Relaxed point defects in NbMoNi3Si (R3m)

Each is one defect in a periodic cell, named by the atoms that it adds and removes. Nearby atoms may have rearranged, and its site needn't be the most stable one. Unless it was free, the lattice is the bulk crystal's, which may come from another functional.

One Nb vacancy (Mo8Nb7Ni24Si8, net moment 9.2 μB), relaxed in r2SCAN:
47
Lattice="-4.7657 2.7515 7.593 -4.7657 -2.7515 -7.593 0 -5.503 7.593" pbc="T T T"
Ni -4.762 -4.111 -5.671
Ni -5.942 -2.067 -5.677
Ni -3.59 -2.068 -5.664
Si -2.39 -1.382 -3.797
Ni -4.781 -2.74 -3.375
Ni -5.834 -4.742 -1.916
Ni -2.487 -2.816 -1.941
Ni -7.107 -2.749 -1.918
Ni -3.59 -0.724 -1.923
Mo -4.775 -2.75 -0.538
Nb -4.768 -5.476 0.495
Nb -7.114 -1.391 0.504
Nb -2.398 -1.401 0.491
Ni -7.143 -5.506 1.892
Ni -5.952 -3.436 1.89
Ni -3.571 -3.44 1.896
Ni -4.758 -1.382 1.896
Ni -5.962 0.686 1.902
Mo -4.758 -5.56 3.333
Mo -7.198 -1.347 3.333
Mo -2.314 -1.343 3.347
Si -4.759 -2.751 3.774
Si -9.491 -2.731 3.814
Nb -7.139 -4.112 4.278
Nb -2.363 -4.117 4.273
Nb -4.762 -0.005 4.279
Ni -5.948 -6.2 5.664
Ni -9.483 -4.095 5.688
Ni -4.759 -4.132 5.681
Ni -6.003 -2.084 5.672
Ni -3.544 -2.061 5.674
Ni -5.962 2.051 5.689
Mo -7.14 -4.15 7.139
Mo -2.371 -4.126 7.119
Mo -4.78 -0.009 7.118
Si -7.181 -1.415 7.534
Si -4.756 -5.496 7.573
Si -2.384 -1.386 7.565
Nb -4.767 -2.749 8.078
Ni -3.565 -4.815 9.483
Ni -7.144 -2.759 9.493
Ni -5.949 -0.684 9.481
Ni -3.578 -0.685 9.475
Mo -4.766 -2.75 10.931
Si -2.382 -4.127 11.378
Ni -3.575 -3.434 13.283
Si -4.766 -2.748 15.162

One Mo vacancy (Mo7Nb8Ni24Si8, net moment 10.2 μB), relaxed in r2SCAN:
47
Lattice="-4.7657 2.7515 7.593 -4.7657 -2.7515 -7.593 0 -5.503 7.593" pbc="T T T"
Ni -3.576 -2.064 -5.695
Nb -4.769 -2.753 -3.266
Ni -5.964 -4.805 -1.883
Ni -3.586 -4.8 -1.882
Ni -7.144 -2.761 -1.883
Ni -2.392 -2.759 -1.889
Ni -5.95 -0.704 -1.882
Ni -3.586 -0.691 -1.889
Ni -1.194 -0.689 -1.893
Ni -4.788 -2.764 -0.435
Si -0.011 -0.006 0.005
Nb -4.765 -5.445 0.492
Nb -7.098 -1.403 0.492
Nb -2.444 -1.41 0.486
Ni -7.102 -5.463 1.906
Ni -2.395 -5.504 1.906
Ni -3.654 -3.457 1.857
Ni -8.282 -3.418 1.906
Ni -1.196 -3.439 1.904
Ni -4.822 -1.434 1.857
Ni -5.965 0.68 1.906
Ni -3.577 0.685 1.904
Mo -4.775 -5.535 3.324
Mo -7.182 -1.367 3.324
Mo -2.37 -1.368 3.32
Si -4.82 -2.782 3.736
Nb -7.171 -4.139 4.317
Nb -2.392 -4.116 4.287
Nb -4.762 -0.012 4.287
Ni -4.773 -4.134 5.688
Ni -0.008 -4.128 5.712
Ni -5.968 -2.065 5.688
Ni -3.58 -2.066 5.676
Ni -3.58 2.058 5.712
Mo -7.165 -4.136 7.143
Mo -2.395 -4.131 7.15
Mo -4.776 -0.008 7.15
Si -4.768 -5.484 7.581
Si -7.134 -1.386 7.581
Si -2.395 -1.382 7.592
Nb -4.764 -2.75 8.082
Ni -1.196 -4.808 9.492
Ni -4.763 1.369 9.492
Mo -4.765 -2.75 10.927
Si -7.144 -4.124 11.385
Si -2.392 -4.127 11.383
Si -4.771 -0.007 11.383

One Ni vacancy (Mo8Nb8Ni23Si8, net moment 12.1 μB), relaxed in r2SCAN:
47
Lattice="-4.7657 2.7515 7.593 -4.7657 -2.7515 -7.593 0 -5.503 7.593" pbc="T T T"
Nb -4.774 -2.747 -3.304
Ni -3.573 -4.806 -1.898
Ni -7.143 -2.752 -1.904
Ni -2.426 -2.717 -1.896
Ni -5.896 -0.706 -1.914
Mo -4.757 -2.762 -0.466
Si -4.727 -0.022 -0.048
Nb -4.767 -5.502 0.492
Nb -7.143 -1.369 0.483
Nb -2.376 -1.38 0.486
Ni -5.955 -3.436 1.893
Ni -3.576 -3.439 1.896
Ni -1.191 -3.439 1.899
Ni -4.767 -1.377 1.899
Ni 0 -1.376 1.899
Mo -4.767 -5.502 3.324
Mo -7.146 -1.371 3.338
Mo -2.381 -1.377 3.325
Si -2.419 -6.858 3.811
Si -4.768 -2.752 3.785
Nb -7.15 -4.126 4.286
Nb -2.391 -4.122 4.289
Nb -4.779 0.008 4.286
Ni -1.243 -6.171 5.697
Ni -4.72 -4.171 5.679
Ni -0.007 -4.133 5.695
Ni -5.958 -2.065 5.694
Ni -3.57 -2.068 5.689
Ni -1.194 -2.062 5.692
Mo -7.137 -4.134 7.123
Mo -2.37 -4.129 7.127
Mo -4.769 0.002 7.127
Si -7.145 -1.371 7.578
Si -2.392 -1.371 7.578
Si -4.768 2.746 7.578
Nb -4.769 -2.759 8.076
Ni -8.335 -4.815 9.481
Ni -5.959 -4.814 9.486
Ni -3.573 -4.813 9.492
Ni -1.193 -4.814 9.489
Ni -7.146 -2.756 9.481
Ni -2.385 -2.755 9.486
Ni -3.577 -0.686 9.488
Mo -4.768 -2.756 10.931
Si -2.384 -4.125 11.378
Si -4.761 -0.003 11.379
Ni -3.574 -3.438 13.287

One Si vacancy (Mo8Nb8Ni24Si7, net moment 12.8 μB), relaxed in r2SCAN:
47
Lattice="-4.7657 2.7515 7.593 -4.7657 -2.7515 -7.593 0 -5.503 7.593" pbc="T T T"
Nb -4.766 -2.751 -3.299
Ni -4.766 -6.903 -1.827
Ni -8.361 -0.676 -1.827
Ni -1.17 -0.676 -1.827
Mo -4.766 -2.751 -0.464
Si -7.138 -4.121 -0.011
Si -2.393 -4.121 -0.011
Si -4.766 -0.012 -0.011
Nb -4.766 -5.54 0.493
Nb -7.181 -1.357 0.493
Nb -2.35 -1.357 0.493
Ni -2.392 -5.51 1.887
Ni -5.954 -3.438 1.891
Ni -3.577 -3.438 1.891
Ni -1.19 -3.429 1.887
Ni -4.766 -1.379 1.891
Ni -5.967 0.684 1.887
Ni -3.564 0.684 1.887
Mo -4.766 -5.507 3.333
Mo -7.152 -1.374 3.333
Mo -2.38 -1.374 3.333
Si -4.766 -2.751 3.783
Nb -7.156 -4.131 4.281
Nb -2.376 -4.131 4.281
Nb -4.766 0.008 4.281
Ni -5.964 -6.184 5.698
Ni -3.567 -6.184 5.698
Ni -4.766 -4.129 5.691
Ni -8.337 -2.073 5.698
Ni -5.959 -2.063 5.691
Ni -3.573 -2.063 5.691
Ni -1.194 -2.073 5.698
Ni -7.139 0.002 5.698
Ni -2.393 0.002 5.698
Mo -7.131 -4.117 7.12
Mo -2.401 -4.117 7.12
Mo -4.766 -0.021 7.12
Nb -4.766 -2.751 8.096
Ni -8.353 -4.823 9.427
Ni -1.178 -4.823 9.427
Ni -4.766 1.391 9.427
Ni -2.374 -2.758 9.48
Ni -3.576 -0.677 9.48
Mo -4.766 -2.751 10.919
Si -7.149 -4.128 11.375
Si -2.382 -4.128 11.375
Si -4.766 0.001 11.375
